Relaxed structures: Imma Zn2SnO4(001) [spinel (100)] on Cmm2 V2MoO8(010)

2 cells of Zn2SnO4(001) on 5 of V2MoO8(010), with [1-10] along [201]; the film is strained by +2.1% and −4.1% in the plane and +1.4% along its normal. The learned potential PET-MAD placed the film on the substrate, for up to three pairs of terminations. DFT then relaxed up to 6 Å on each side of the interface, with the rest of the substrate held and the rest of the film rigid, and the same atoms of each slab alone.

The interface (15 Mo, 216 O, 24 Sn, 30 V and 48 Zn atoms), relaxed in r2SCAN+rVV10:
333
Lattice="-7.3084 3.9991 0 -3.6542 -7.9982 0 0 0 67.2" pbc="T T F"
O -9.259 -4.549 6.768
O -5.604 -4.549 6.768
O -9.259 -0.55 6.768
O -5.604 -0.55 6.768
O -1.95 -0.55 6.768
O -3.72 -6.631 6.935
O -7.374 -2.632 6.935
O -3.72 -2.632 6.935
O -7.374 1.367 6.935
O -3.72 1.367 6.935
V -7.241 -4.219 7.172
V -3.586 -4.219 7.172
V -7.241 -0.22 7.172
V -3.586 -0.22 7.172
V -7.241 3.779 7.172
O -7.309 -4.4 8.907
O -3.655 -4.4 8.907
O -7.309 -0.401 8.907
O -3.655 -0.401 8.907
O -7.309 3.598 8.907
O -3.74 -6.388 10.778
O -9.191 -4.47 10.785
O -5.537 -4.47 10.785
Mo -7.438 -4.086 10.777
Mo -3.784 -4.086 10.777
O -7.394 -2.389 10.778
O -3.74 -2.389 10.778
O -9.191 -0.471 10.785
O -5.537 -0.471 10.785
O -1.883 -0.471 10.785
Mo -7.438 -0.087 10.777
Mo -3.784 -0.087 10.777
Mo -0.13 -0.087 10.777
O -7.394 1.61 10.778
O -3.74 1.61 10.778
O -7.308 -4.394 12.643
O -3.654 -4.394 12.643
O -7.308 -0.395 12.643
O -3.654 -0.395 12.643
O -7.308 3.605 12.643
O -3.654 -6.421 14.367
V -7.308 -4.025 14.376
V -3.654 -4.025 14.376
O -7.308 -2.422 14.367
O -3.654 -2.422 14.367
V -7.308 -0.026 14.376
V -3.654 -0.026 14.376
O -7.308 1.577 14.367
O -3.654 1.577 14.367
V -7.308 3.973 14.376
O -9.136 -4.348 14.778
O -5.481 -4.348 14.778
O -9.136 -0.349 14.778
O -5.481 -0.349 14.778
O -1.827 -0.349 14.778
O -7.308 -4.348 16.355
O -3.654 -4.348 16.355
O -7.308 -0.349 16.355
O -3.654 -0.349 16.355
O -7.308 3.65 16.355
O -5.481 -6.421 16.765
V -9.135 -4.025 16.757
V -5.481 -4.025 16.757
O -9.135 -2.422 16.765
O -5.481 -2.422 16.765
O -1.827 -2.422 16.765
V -9.135 -0.026 16.757
V -5.481 -0.026 16.757
V -1.827 -0.026 16.757
O -5.481 1.577 16.765
O -9.136 -4.394 18.489
O -5.481 -4.394 18.489
O -9.135 -0.395 18.489
O -5.481 -0.395 18.489
O -1.827 -0.395 18.489
O -5.481 -6.395 20.366
O -7.308 -4.463 20.366
O -3.654 -4.463 20.366
Mo -9.135 -4.102 20.366
Mo -5.481 -4.102 20.366
O -9.136 -2.396 20.366
O -5.481 -2.396 20.366
O -1.827 -2.396 20.366
O -7.308 -0.464 20.366
O -3.654 -0.464 20.366
Mo -9.135 -0.102 20.366
Mo -5.481 -0.102 20.366
Mo -1.827 -0.102 20.366
O -5.481 1.603 20.366
O -7.308 3.535 20.366
O -9.136 -4.394 22.242
O -5.481 -4.394 22.242
O -9.135 -0.395 22.242
O -5.481 -0.395 22.242
O -1.827 -0.395 22.242
O -5.481 -6.421 23.967
V -9.135 -4.025 23.975
V -5.481 -4.025 23.975
O -9.135 -2.422 23.967
O -5.481 -2.422 23.967
O -1.827 -2.422 23.967
V -9.135 -0.026 23.975
V -5.481 -0.026 23.975
V -1.827 -0.026 23.975
O -5.481 1.577 23.967
O -7.308 -4.348 24.377
O -3.654 -4.348 24.377
O -7.308 -0.349 24.377
O -3.654 -0.349 24.377
O -7.308 3.65 24.377
O -9.136 -4.348 25.954
O -5.481 -4.348 25.954
O -9.136 -0.349 25.954
O -5.481 -0.349 25.954
O -1.827 -0.349 25.954
O -3.654 -6.421 26.364
V -7.308 -4.025 26.356
V -3.654 -4.025 26.356
O -7.308 -2.422 26.364
O -3.654 -2.422 26.364
V -7.308 -0.026 26.356
V -3.654 -0.026 26.356
O -7.308 1.577 26.364
O -3.654 1.577 26.364
V -7.308 3.973 26.356
O -7.308 -4.394 28.088
O -3.654 -4.394 28.088
O -7.308 -0.395 28.088
O -3.654 -0.395 28.088
O -7.308 3.605 28.088
O -3.517 -2.288 29.802
O -9.094 -4.613 29.909
Mo -3.526 -3.97 29.866
O -7.303 -2.432 29.938
O -5.368 -0.459 29.887
O -1.752 -0.464 29.937
Mo -7.124 -0.226 29.909
O -3.469 1.692 29.866
Mo -7.15 3.823 29.896
O -7.251 1.468 29.995
O -3.483 -6.481 30.094
O -5.366 -4.421 30.06
Mo -7.184 -4.149 30.105
Mo -3.474 0.002 30.084
O -9.118 -0.424 30.164
O -7.495 -4.388 31.846
O -6.901 -0.75 31.837
O -7.391 3.206 31.784
O -3.792 -3.744 31.895
O -3.596 -0.015 31.892
O -4.556 -6.351 32.638
O -9.237 -1.604 32.66
V -3.517 -4.966 32.99
V -0.523 0.029 33.181
V -7.635 -1.301 33.253
O -4.996 1.6 33.771
V -3.864 0.187 33.945
O -7.307 -2.865 34.044
O -4.8 -1.123 34.034
O -1.969 -0.473 34.002
O -6.306 -5.395 34.13
V -7.785 -4.73 34.055
O -10.107 -3.948 34.123
O -7.687 0.004 34.25
O -3.662 -4.392 34.512
Zn -6.546 0.945 35.471
Zn -5.03 -5.143 35.673
O -3.633 0.469 35.705
O -8.123 -4.705 35.762
Zn -1.773 -0.744 36.136
Zn -9.936 -3.521 36.163
Zn -7.298 -2.422 36.206
Zn -4.43 -1.81 36.156
O -2.669 -2.413 36.277
O -9.065 -1.816 36.253
O -4.591 -6.848 36.387
O -5.61 -3.489 36.443
O -6.109 -0.718 36.43
O -7.116 2.52 36.369
Zn -2.198 -4.112 37.018
Zn -4.012 1.818 37.135
Sn -4.483 -6.654 38.435
O -6.284 -5.566 38.393
O -3.695 -4.721 38.382
O -10.016 -3.727 38.402
O -1.69 -0.548 38.42
O -8.034 0.45 38.407
O -5.417 1.304 38.414
Sn -7.229 2.371 38.415
Sn -5.439 -3.613 38.481
O -7.177 -2.521 38.481
O -4.542 -1.732 38.492
Sn -6.272 -0.631 38.469
Zn -8.621 -3.121 39.693
Zn -3.094 -1.141 39.697
O -4.489 -6.529 40.465
O -5.407 -3.759 40.505
O -6.307 -0.505 40.502
O -7.222 2.276 40.456
Zn -6.317 -5.644 40.631
Zn -3.57 -4.631 40.607
Zn -8.142 0.372 40.604
Zn -5.401 1.385 40.631
O -8.141 -4.725 40.77
O -2.654 -2.739 40.772
O -9.064 -1.525 40.771
O -3.569 0.47 40.771
Zn -5.857 -2.128 41.542
Zn -0.376 -0.129 41.542
O -6.366 -5.707 42.791
Sn -8.14 -4.628 42.807
O -3.52 -4.55 42.791
O -9.915 -3.55 42.824
O -7.28 -2.707 42.824
Sn -2.659 -2.628 42.807
Sn -9.054 -1.629 42.808
O -4.434 -1.551 42.824
O -1.798 -0.707 42.824
O -8.193 0.292 42.791
Sn -3.573 0.371 42.808
O -5.347 1.449 42.791
Zn -4.943 -5.128 44.074
Zn -6.77 0.871 44.074
O -8.144 -4.533 44.849
O -2.663 -2.533 44.849
O -9.05 -1.724 44.849
O -3.569 0.276 44.849
Zn -9.967 -3.628 45.002
Zn -7.227 -2.629 45.002
Zn -4.486 -1.628 45.002
Zn -1.746 -0.629 45.002
O -4.483 -6.724 45.155
O -5.403 -3.533 45.155
O -6.31 -0.725 45.155
O -7.23 2.466 45.155
Zn -2.203 -4.128 45.931
Zn -4.03 1.871 45.931
Sn -4.486 -6.628 47.196
O -6.261 -5.55 47.212
O -3.626 -4.706 47.213
O -10.02 -3.707 47.179
Sn -5.4 -3.629 47.196
O -7.174 -2.55 47.18
O -4.539 -1.707 47.179
Sn -6.313 -0.629 47.196
O -1.693 -0.551 47.18
O -8.088 0.449 47.212
O -5.453 1.292 47.213
Sn -7.227 2.37 47.196
Zn -8.597 -3.128 48.463
Zn -3.116 -1.129 48.463
O -4.49 -6.532 49.237
O -5.396 -3.723 49.238
O -6.317 -0.534 49.237
O -7.223 2.276 49.238
Zn -6.313 -5.628 49.39
Zn -3.573 -4.628 49.391
Zn -8.14 0.371 49.39
Zn -5.4 1.37 49.391
O -8.137 -4.724 49.544
O -2.656 -2.725 49.544
O -9.057 -1.533 49.544
O -3.576 0.467 49.544
Zn -5.857 -2.128 50.319
Zn -0.376 -0.129 50.319
O -6.366 -5.707 51.568
Sn -8.14 -4.628 51.584
O -3.52 -4.55 51.568
O -9.915 -3.55 51.601
O -7.28 -2.707 51.601
Sn -2.659 -2.628 51.584
Sn -9.054 -1.629 51.585
O -4.434 -1.551 51.601
O -1.798 -0.707 51.601
O -8.193 0.292 51.568
Sn -3.573 0.371 51.585
O -5.347 1.449 51.568
Zn -4.943 -5.128 52.851
Zn -6.77 0.871 52.851
O -8.144 -4.533 53.626
O -2.663 -2.533 53.626
O -9.05 -1.724 53.627
O -3.569 0.276 53.627
Zn -9.967 -3.628 53.779
Zn -7.227 -2.629 53.779
Zn -4.486 -1.628 53.779
Zn -1.746 -0.629 53.779
O -4.483 -6.724 53.932
O -5.403 -3.533 53.932
O -6.31 -0.725 53.932
O -7.23 2.466 53.932
Zn -2.203 -4.128 54.708
Zn -4.03 1.871 54.708
O -10.028 -3.713 55.923
O -7.167 -2.546 55.922
O -4.547 -1.713 55.923
O -1.685 -0.547 55.922
Sn -4.485 -6.628 55.974
O -6.255 -5.548 55.99
O -3.632 -4.71 55.989
Sn -5.4 -3.63 55.974
Sn -6.312 -0.629 55.974
O -8.082 0.451 55.99
O -5.459 1.289 55.989
Sn -7.227 2.369 55.974
Zn -8.597 -3.129 57.166
Zn -3.116 -1.129 57.166
O -4.479 -6.55 58.026
O -5.413 -3.709 58.026
O -6.306 -0.552 58.026
O -7.24 2.29 58.026
Zn -6.291 -5.63 58.172
O -8.14 -4.725 58.2
Zn -3.603 -4.63 58.177
O -2.659 -2.725 58.2
O -9.062 -1.534 58.199
Zn -8.119 0.368 58.172
O -3.581 0.465 58.199
Zn -5.43 1.368 58.177
Zn -5.857 -2.13 59.181
Zn -0.376 -0.131 59.181
Sn -8.134 -4.624 60.21
Sn -2.652 -2.625 60.21
Sn -9.063 -1.635 60.21
Sn -3.582 0.364 60.21
O -6.428 -5.744 60.338
O -3.46 -4.516 60.341
O -8.255 0.255 60.338
O -5.287 1.482 60.341
O -9.861 -3.534 60.419
O -7.337 -2.727 60.418
O -4.38 -1.534 60.419
O -1.856 -0.727 60.418

The strained slab of Imma Zn2SnO4(001) [spinel (100)] alone (96 O, 24 Sn and 48 Zn atoms), relaxed in r2SCAN+rVV10:
168
Lattice="-7.3084 3.9991 0 -3.6542 -7.9982 0 0 0 38.4" pbc="T T F"
O -8.191 -3.608 6.843
O -9.129 -0.599 6.824
O -3.645 1.4 6.826
O -2.71 -1.613 6.853
Zn -7.734 -1.831 7.174
Zn -2.253 0.164 7.183
Zn -6.828 -4.854 7.335
Zn -9.949 -3.81 7.386
Zn -1.35 -2.859 7.358
Zn -4.471 -1.813 7.385
O -4.286 -6.728 7.509
Zn -3.547 -4.809 7.464
O -5.19 -3.697 7.523
O -6.113 -0.728 7.507
Zn -5.371 1.193 7.467
O -7.013 2.305 7.527
O -6.25 -5.479 9.514
O -7.175 -2.519 9.529
O -1.691 -0.52 9.531
O -8.078 0.522 9.508
Sn -4.519 -6.633 9.622
O -3.645 -4.753 9.578
O -10.016 -3.712 9.558
Sn -5.396 -3.607 9.635
O -4.538 -1.714 9.557
Sn -6.347 -0.634 9.62
O -5.47 1.243 9.581
Sn -7.218 2.393 9.637
Zn -8.584 -3.112 10.831
Zn -3.104 -1.114 10.829
O -4.513 -6.522 11.644
O -6.342 -0.524 11.642
Zn -6.346 -5.618 11.741
O -5.399 -3.715 11.653
Zn -8.171 0.382 11.743
O -7.225 2.283 11.654
Zn -3.566 -4.627 11.76
Zn -5.393 1.369 11.76
O -8.147 -4.712 11.918
O -2.665 -2.712 11.917
O -9.059 -1.526 11.919
O -3.579 0.472 11.918
Zn -5.859 -2.115 12.696
Zn -0.378 -0.115 12.696
O -6.368 -5.693 13.944
O -3.522 -4.537 13.945
O -8.195 0.306 13.944
O -5.349 1.462 13.945
Sn -8.142 -4.615 13.961
O -9.917 -3.537 13.977
O -7.282 -2.693 13.978
Sn -2.661 -2.615 13.961
Sn -9.056 -1.616 13.961
O -4.436 -1.537 13.977
O -1.8 -0.694 13.978
Sn -3.575 0.384 13.961
Zn -4.945 -5.115 15.228
Zn -6.772 0.884 15.228
O -8.146 -4.519 16.003
O -2.665 -2.52 16.003
O -9.052 -1.71 16.003
O -3.571 0.289 16.003
Zn -9.969 -3.615 16.155
Zn -7.229 -2.615 16.156
Zn -4.488 -1.615 16.155
Zn -1.748 -0.616 16.156
O -4.485 -6.711 16.309
O -5.405 -3.519 16.309
O -6.312 -0.712 16.309
O -7.232 2.479 16.309
Zn -2.205 -4.115 17.084
Zn -4.032 1.884 17.084
Sn -4.488 -6.614 18.349
O -10.022 -3.693 18.333
Sn -5.402 -3.615 18.35
O -7.176 -2.537 18.333
O -4.541 -1.694 18.333
Sn -6.315 -0.616 18.349
O -1.695 -0.537 18.333
Sn -7.229 2.383 18.35
O -6.263 -5.536 18.366
O -3.628 -4.693 18.366
O -8.09 0.462 18.366
O -5.455 1.306 18.366
Zn -8.599 -3.115 19.616
Zn -3.118 -1.116 19.616
O -4.492 -6.519 20.391
O -5.398 -3.71 20.392
O -6.319 -0.52 20.391
O -7.225 2.289 20.392
Zn -6.315 -5.614 20.544
Zn -3.575 -4.615 20.544
Zn -8.142 0.385 20.544
Zn -5.402 1.384 20.544
O -8.139 -4.711 20.697
O -2.658 -2.712 20.697
O -9.059 -1.52 20.697
O -3.578 0.48 20.697
Zn -5.859 -2.115 21.473
Zn -0.378 -0.115 21.473
O -6.368 -5.693 22.721
Sn -8.142 -4.615 22.738
O -3.522 -4.537 22.722
Sn -2.661 -2.615 22.738
Sn -9.056 -1.616 22.738
O -8.195 0.306 22.721
Sn -3.575 0.384 22.738
O -5.349 1.462 22.722
O -9.917 -3.537 22.755
O -7.282 -2.693 22.755
O -4.436 -1.537 22.755
O -1.8 -0.694 22.755
Zn -4.945 -5.115 24.005
Zn -6.772 0.884 24.005
O -8.146 -4.519 24.78
O -2.665 -2.52 24.78
O -9.052 -1.71 24.78
O -3.571 0.289 24.78
Zn -9.969 -3.615 24.933
Zn -7.229 -2.615 24.933
Zn -4.488 -1.615 24.933
Zn -1.748 -0.616 24.933
O -4.485 -6.711 25.086
O -5.405 -3.519 25.086
O -6.312 -0.712 25.086
O -7.232 2.479 25.086
Zn -2.205 -4.115 25.862
Zn -4.032 1.884 25.862
Sn -4.487 -6.614 27.127
O -6.257 -5.535 27.144
O -3.634 -4.697 27.143
O -10.03 -3.699 27.077
Sn -5.402 -3.616 27.128
O -7.169 -2.533 27.076
O -4.549 -1.7 27.077
Sn -6.314 -0.616 27.127
O -1.688 -0.533 27.076
O -8.084 0.464 27.144
O -5.461 1.302 27.143
Sn -7.229 2.382 27.128
Zn -8.6 -3.116 28.32
Zn -3.118 -1.116 28.32
O -4.481 -6.537 29.18
O -5.415 -3.696 29.18
O -6.308 -0.538 29.18
O -7.242 2.303 29.18
Zn -6.294 -5.617 29.325
Zn -3.605 -4.617 29.331
Zn -8.121 0.382 29.325
Zn -5.432 1.382 29.331
O -8.142 -4.711 29.353
O -2.661 -2.712 29.353
O -9.064 -1.521 29.353
O -3.583 0.479 29.353
Zn -5.859 -2.117 30.335
Zn -0.378 -0.117 30.335
Sn -8.136 -4.611 31.364
Sn -2.654 -2.611 31.364
Sn -9.065 -1.622 31.364
Sn -3.584 0.378 31.364
O -6.431 -5.73 31.492
O -3.462 -4.503 31.494
O -8.258 0.269 31.492
O -5.289 1.496 31.494
O -9.863 -3.52 31.573
O -7.339 -2.713 31.572
O -4.382 -1.521 31.573
O -1.858 -0.714 31.572

The interface (15 Mo, 216 O, 24 Sn, 30 V and 48 Zn atoms), relaxed in r2SCAN+rVV10:
333
Lattice="-7.3084 3.9991 0 -3.6542 -7.9982 0 0 0 69.12" pbc="T T F"
O -9.259 -4.549 7.459
O -5.604 -4.549 7.459
O -9.259 -0.55 7.459
O -5.604 -0.55 7.459
O -1.95 -0.55 7.459
O -3.72 -6.631 7.627
O -7.374 -2.632 7.627
O -3.72 -2.632 7.627
O -7.374 1.367 7.627
O -3.72 1.367 7.627
V -7.241 -4.219 7.864
V -3.586 -4.219 7.864
V -7.241 -0.22 7.864
V -3.586 -0.22 7.864
V -7.241 3.779 7.864
O -7.309 -4.4 9.599
O -3.655 -4.4 9.599
O -7.309 -0.401 9.599
O -3.655 -0.401 9.599
O -7.309 3.598 9.599
O -3.74 -6.388 11.47
O -9.191 -4.47 11.477
O -5.537 -4.47 11.477
Mo -7.438 -4.086 11.468
Mo -3.784 -4.086 11.468
O -7.394 -2.389 11.47
O -3.74 -2.389 11.47
O -9.191 -0.471 11.477
O -5.537 -0.471 11.477
O -1.883 -0.471 11.477
Mo -7.438 -0.087 11.468
Mo -3.784 -0.087 11.468
Mo -0.13 -0.087 11.468
O -7.394 1.61 11.47
O -3.74 1.61 11.47
O -7.308 -4.394 13.335
O -3.654 -4.394 13.335
O -7.308 -0.395 13.335
O -3.654 -0.395 13.335
O -7.308 3.605 13.335
O -3.654 -6.421 15.059
V -7.308 -4.025 15.067
V -3.654 -4.025 15.067
O -7.308 -2.422 15.059
O -3.654 -2.422 15.059
V -7.308 -0.026 15.067
V -3.654 -0.026 15.067
O -7.308 1.577 15.059
O -3.654 1.577 15.059
V -7.308 3.973 15.067
O -9.136 -4.348 15.469
O -5.481 -4.348 15.469
O -9.136 -0.349 15.469
O -5.481 -0.349 15.469
O -1.827 -0.349 15.469
O -7.308 -4.348 17.047
O -3.654 -4.348 17.047
O -7.308 -0.349 17.047
O -3.654 -0.349 17.047
O -7.308 3.65 17.047
V -9.135 -4.025 17.448
V -5.481 -4.025 17.448
V -9.135 -0.026 17.448
V -5.481 -0.026 17.448
V -1.827 -0.026 17.448
O -5.481 -6.421 17.456
O -9.135 -2.422 17.456
O -5.481 -2.422 17.456
O -1.827 -2.422 17.456
O -5.481 1.577 17.456
O -9.136 -4.394 19.181
O -5.481 -4.394 19.181
O -9.135 -0.395 19.181
O -5.481 -0.395 19.181
O -1.827 -0.395 19.181
O -5.481 -6.395 21.058
O -7.308 -4.463 21.058
O -3.654 -4.463 21.058
Mo -9.135 -4.102 21.058
Mo -5.481 -4.102 21.058
O -9.136 -2.396 21.058
O -5.481 -2.396 21.058
O -1.827 -2.396 21.058
O -7.308 -0.464 21.058
O -3.654 -0.464 21.058
Mo -9.135 -0.102 21.058
Mo -5.481 -0.102 21.058
Mo -1.827 -0.102 21.058
O -5.481 1.603 21.058
O -7.308 3.535 21.058
O -9.136 -4.394 22.934
O -5.481 -4.394 22.934
O -9.135 -0.395 22.934
O -5.481 -0.395 22.934
O -1.827 -0.395 22.934
O -5.481 -6.421 24.658
V -9.135 -4.025 24.666
V -5.481 -4.025 24.666
O -9.135 -2.422 24.658
O -5.481 -2.422 24.658
O -1.827 -2.422 24.658
V -9.135 -0.026 24.666
V -5.481 -0.026 24.666
V -1.827 -0.026 24.666
O -5.481 1.577 24.658
O -7.308 -4.348 25.069
O -3.654 -4.348 25.069
O -7.308 -0.349 25.069
O -3.654 -0.349 25.069
O -7.308 3.65 25.069
O -9.136 -4.348 26.646
O -5.481 -4.348 26.646
O -9.136 -0.349 26.646
O -5.481 -0.349 26.646
O -1.827 -0.349 26.646
V -7.308 -4.025 27.048
V -3.654 -4.025 27.048
V -7.308 -0.026 27.048
V -3.654 -0.026 27.048
V -7.308 3.973 27.048
O -3.654 -6.421 27.056
O -7.308 -2.422 27.056
O -3.654 -2.422 27.056
O -7.308 1.577 27.056
O -3.654 1.577 27.056
O -7.308 -4.394 28.78
O -3.654 -4.394 28.78
O -7.308 -0.395 28.78
O -3.654 -0.395 28.78
O -7.308 3.605 28.78
O -3.856 -6.352 30.467
O -5.554 -4.374 30.53
O -1.926 -0.57 30.535
Mo -3.83 -4.096 30.601
O -7.442 -2.394 30.637
O -9.189 -0.471 30.589
Mo -3.778 -0.081 30.603
Mo -0.205 -0.04 30.618
O -3.785 1.62 30.563
Mo -7.506 -4.1 30.671
Mo -7.457 -0.182 30.672
O -9.28 -4.43 30.777
O -3.72 -2.398 30.774
O -5.509 -0.515 30.818
O -7.369 1.514 30.836
O -3.601 -4.673 32.416
O -7.107 -4.427 32.421
O -0.346 -0.083 32.499
O -3.412 -0.112 32.563
O -7.506 -0.64 32.661
O -4.572 -2.35 33.614
O -5.466 2.704 33.555
V -4.112 -4.041 33.946
V -4.035 -0.75 34.017
V -7.063 3.121 33.956
V -7.419 -4.883 34.219
V -7.269 -0.058 34.282
O -7.888 1.533 34.3
O -5.497 -4.779 34.48
O -5.553 0.015 34.496
O -2.852 -4.144 34.997
O -7.884 -3.588 35.128
O -2.858 -0.974 35.133
O -3.727 1.721 35.142
O -10.748 -3.874 35.172
O -7.798 -0.851 35.672
Sn -2.059 -4.176 37.027
Sn -8.415 -3.519 37.197
O -1.13 -2.374 37.155
O -9.794 -2.125 37.16
O -5.534 2.656 37.235
O -6.613 -4.397 37.343
O -3.746 -3.101 37.273
Sn -2.826 -1.244 37.302
O -4.575 -0.201 37.326
Sn -3.724 1.661 37.299
O -1.991 0.624 37.364
Zn -7.014 2.159 38.442
Zn -5.15 -3.752 38.479
O -9.165 -0.37 39.108
O -8.317 -3.15 39.222
Zn -10.161 -2.258 39.279
O -2.822 -1.202 39.358
Zn -4.681 -0.286 39.375
Zn -1.916 0.711 39.419
O -3.754 1.62 39.365
O -4.618 -5.355 39.546
Zn -7.487 -1.294 39.543
O -7.366 3.814 39.534
O -5.648 -2.152 39.556
O -6.522 0.598 39.565
Zn -7.829 -4.751 40.334
Zn -2.319 -2.816 40.303
Sn -4.622 -5.273 41.581
O -6.396 -4.178 41.61
O -3.763 -3.357 41.593
O -10.155 -2.345 41.553
Sn -5.531 -2.266 41.59
O -7.325 -1.186 41.598
O -4.696 -0.354 41.586
Sn -6.448 0.744 41.591
O -1.827 0.814 41.583
O -8.227 1.806 41.613
O -5.596 2.659 41.62
Sn -7.366 3.735 41.574
Zn -8.744 -1.77 42.847
Zn -3.262 0.23 42.847
O -4.637 -5.174 43.622
O -5.542 -2.365 43.622
O -6.464 0.825 43.622
O -7.369 3.634 43.622
Zn -6.459 -4.269 43.775
Zn -3.719 -3.27 43.775
Zn -8.286 1.73 43.775
Zn -5.546 2.729 43.775
O -8.284 -3.366 43.928
O -2.802 -1.366 43.928
O -9.204 -0.174 43.928
O -3.722 1.825 43.928
Zn -4.177 -6.769 44.704
Zn -6.004 -0.77 44.704
O -6.512 -4.348 45.952
Sn -8.287 -3.269 45.969
O -3.667 -3.191 45.953
O -10.062 -2.192 45.985
O -7.426 -1.348 45.986
Sn -2.805 -1.27 45.969
Sn -9.201 -0.27 45.969
O -4.58 -0.192 45.985
O -1.945 0.651 45.986
O -8.339 1.651 45.952
Sn -3.719 1.729 45.969
O -5.494 2.807 45.953
Zn -5.089 -3.769 47.236
Zn -6.917 2.229 47.236
O -8.291 -3.174 48.01
O -2.81 -1.175 48.01
O -9.196 -0.365 48.011
O -3.715 1.634 48.011
Zn -10.113 -2.269 48.163
Zn -7.373 -1.27 48.164
Zn -4.632 -0.27 48.163
Zn -1.892 0.729 48.164
O -4.63 -5.365 48.316
O -5.549 -2.174 48.316
O -6.457 0.633 48.316
O -7.376 3.825 48.316
Zn -7.831 -4.769 49.092
Zn -2.349 -2.769 49.092
O -10.166 -2.348 50.341
O -7.321 -1.192 50.341
O -4.685 -0.349 50.341
O -1.839 0.808 50.341
Sn -4.633 -5.269 50.357
O -6.407 -4.191 50.374
O -3.772 -3.348 50.374
Sn -5.546 -2.27 50.358
Sn -6.46 0.73 50.357
O -8.234 1.808 50.374
O -5.599 2.651 50.374
Sn -7.374 3.729 50.358
Zn -8.744 -1.77 51.624
Zn -3.262 0.23 51.624
O -4.637 -5.174 52.399
O -5.542 -2.365 52.4
O -6.464 0.825 52.399
O -7.369 3.634 52.4
Zn -6.459 -4.269 52.552
Zn -3.719 -3.27 52.552
Zn -8.286 1.73 52.552
Zn -5.546 2.729 52.552
O -8.284 -3.366 52.705
O -2.802 -1.366 52.705
O -9.204 -0.174 52.705
O -3.722 1.825 52.705
Zn -4.177 -6.769 53.481
Zn -6.004 -0.77 53.481
O -6.512 -4.348 54.729
Sn -8.287 -3.269 54.746
O -3.667 -3.191 54.73
Sn -2.805 -1.27 54.746
Sn -9.201 -0.27 54.746
O -8.339 1.651 54.729
Sn -3.719 1.729 54.746
O -5.494 2.807 54.73
O -10.062 -2.192 54.762
O -7.426 -1.348 54.763
O -4.58 -0.192 54.762
O -1.945 0.651 54.763
Zn -5.089 -3.769 56.013
Zn -6.917 2.229 56.013
O -8.291 -3.174 56.788
O -2.81 -1.175 56.788
O -9.196 -0.365 56.788
O -3.715 1.634 56.788
Zn -10.113 -2.269 56.941
Zn -7.373 -1.27 56.941
Zn -4.632 -0.27 56.941
Zn -1.892 0.729 56.941
O -4.63 -5.373 57.062
O -5.55 -2.165 57.063
O -6.457 0.626 57.062
O -7.377 3.834 57.063
Zn -7.832 -4.77 57.848
Zn -2.35 -2.77 57.848
Sn -4.639 -5.252 59.098
O -6.397 -4.185 59.103
O -3.784 -3.355 59.107
Sn -5.54 -2.287 59.1
Sn -6.466 0.747 59.098
O -8.225 1.813 59.103
O -5.611 2.644 59.107
Sn -7.367 3.711 59.1
O -10.198 -2.356 59.152
O -7.289 -1.183 59.16
O -4.717 -0.357 59.152
O -1.808 0.817 59.16
Zn -8.755 -1.777 60.562
Zn -3.273 0.222 60.562
O -4.657 -5.072 61.207
O -5.536 -2.468 61.21
O -6.484 0.927 61.207
O -7.363 3.531 61.21
Zn -6.631 -4.315 61.281
Zn -3.557 -3.23 61.297
Zn -1.15 -2.316 61.281
Zn -5.385 2.769 61.297
O -9.162 -0.146 61.45
O -3.681 1.853 61.45
O -8.33 -3.403 61.451
O -2.849 -1.403 61.451
Zn -4.228 -6.782 61.664
Zn -6.055 -0.783 61.664
